Relaxed structures: Fm-3m Al(100) on Fm-3m PaN(100)

8 cells of Al(100) on 5 of PaN(100), with [010] along [01-3]; the film is strained by −1.9% and −1.9% in the plane and +2.3% along its normal. The learned potential PET-MAD placed the film on the substrate, for up to three pairs of terminations. DFT then relaxed up to 6 Å on each side of the interface, with the rest of the substrate held and the rest of the film rigid, and the same atoms of each slab alone.

The interface (Al48N25Pa25), relaxed in r2SCAN+rVV10:
98
Lattice="3.4898 6.9796 0 -6.9796 3.4898 0 0 0 36" pbc="T T F"
N -1.776 1.745 6.515
N -5.266 5.235 6.515
N -1.776 5.235 6.515
N 1.714 5.235 6.515
N -1.776 8.725 6.515
Pa -3.498 3.482 6.591
Pa -0.008 3.482 6.591
Pa -3.498 6.972 6.591
Pa -0.008 6.972 6.591
Pa 3.482 6.972 6.591
N -3.5 3.489 8.882
N -0.011 3.489 8.882
N -3.5 6.979 8.882
N -0.011 6.979 8.882
N 3.479 6.979 8.882
Pa -1.746 1.738 8.974
Pa -5.236 5.227 8.974
Pa -1.747 5.227 8.974
Pa 1.743 5.227 8.974
Pa -1.747 8.717 8.974
Pa 0 0 11.424
N -1.745 1.745 11.424
Pa -3.49 3.49 11.424
Pa 0 3.49 11.424
N -5.235 5.235 11.424
N -1.745 5.235 11.424
N 1.745 5.235 11.424
Pa -3.49 6.98 11.424
Pa 0 6.98 11.424
N -1.745 8.725 11.424
N -0.002 0.016 13.93
Pa -1.743 1.767 13.854
N -3.496 3.504 13.915
N -0.002 3.502 13.917
Pa -5.231 5.245 13.857
Pa -1.749 5.253 13.912
Pa 1.734 5.252 13.856
N -3.495 6.997 13.918
N -0.001 6.997 13.916
Pa -1.752 8.733 13.858
N -1.682 1.74 16.202
N -5.303 5.201 16.205
N 1.753 5.324 16.201
N -1.796 8.807 16.199
Pa -0.005 0.011 16.371
Pa -3.466 3.487 16.383
Pa 0.032 3.535 16.378
N -1.725 5.287 16.408
Pa -3.562 6.989 16.392
Pa -0.018 7.078 16.378
Al -1.766 5.385 18.396
Al -4.378 4.66 19.141
Al -3.57 1.973 19.188
Al -0.994 2.892 19.238
Al 1.677 3.737 19.174
Al -2.652 8.038 19.166
Al 0.765 6.317 19.255
Al -0.072 0.268 19.405
Al 0.826 2.028 21.237
Al -5.295 2.864 21.228
Al -2.711 3.785 21.205
Al -0.107 4.615 21.216
Al 2.53 5.474 21.24
Al -3.54 6.374 21.203
Al -0.952 7.218 21.22
Al -1.844 1.156 21.253
Al -3.57 2.021 23.236
Al 1.669 3.763 23.235
Al -1.828 5.5 23.247
Al -0.08 0.268 23.269
Al -0.953 2.885 23.255
Al -4.444 4.639 23.252
Al 0.791 6.377 23.257
Al -2.691 8.121 23.253
Al -1.825 1.143 25.301
Al 0.793 2.016 25.301
Al -5.314 2.888 25.301
Al -2.697 3.761 25.301
Al -0.08 4.633 25.301
Al 2.538 5.506 25.301
Al -3.569 6.378 25.301
Al -0.952 7.251 25.301
Al -0.083 0.27 27.349
Al -3.573 2.015 27.349
Al -0.955 2.887 27.349
Al 1.662 3.76 27.349
Al -4.445 4.632 27.349
Al -1.828 5.505 27.349
Al 0.79 6.377 27.349
Al -2.7 8.122 27.349
Al -1.827 1.142 29.406
Al 0.79 2.014 29.406
Al -5.317 2.887 29.406
Al -2.699 3.759 29.406
Al -0.082 4.632 29.406
Al 2.535 5.504 29.406
Al -3.572 6.377 29.406
Al -0.955 7.249 29.406

The strained slab of Fm-3m Al(100) alone (Al48), relaxed in r2SCAN+rVV10:
48
Lattice="3.4898 6.9796 0 -6.9796 3.4898 0 0 0 24" pbc="T T F"
Al -0.141 0.676 6.892
Al -3.631 2.421 6.892
Al -1.014 3.293 6.892
Al 1.604 4.166 6.892
Al -4.504 5.038 6.892
Al -1.886 5.911 6.892
Al 0.731 6.783 6.892
Al -2.759 8.528 6.892
Al -1.886 1.548 8.928
Al 0.732 2.421 8.928
Al -5.376 3.293 8.928
Al -2.758 4.166 8.928
Al -0.141 5.038 8.928
Al 2.476 5.911 8.928
Al -3.631 6.783 8.928
Al -1.013 7.655 8.928
Al -0.141 0.676 10.952
Al -3.63 2.421 10.952
Al -1.013 3.293 10.952
Al 1.604 4.165 10.952
Al -4.503 5.038 10.952
Al -1.886 5.91 10.952
Al 0.732 6.783 10.952
Al -2.758 8.528 10.952
Al -1.885 1.548 13.021
Al 0.733 2.42 13.021
Al -5.375 3.293 13.021
Al -2.757 4.165 13.021
Al -0.14 5.038 13.021
Al 2.478 5.91 13.021
Al -3.63 6.783 13.021
Al -1.012 7.655 13.021
Al -0.143 0.674 15.068
Al -3.633 2.419 15.068
Al -1.016 3.292 15.068
Al 1.602 4.164 15.068
Al -4.505 5.037 15.068
Al -1.888 5.909 15.068
Al 0.729 6.782 15.068
Al -2.76 8.527 15.068
Al -1.887 1.546 17.126
Al 0.73 2.419 17.126
Al -5.377 3.291 17.126
Al -2.76 4.164 17.126
Al -0.142 5.036 17.126
Al 2.475 5.909 17.126
Al -3.632 6.781 17.126
Al -1.015 7.654 17.126
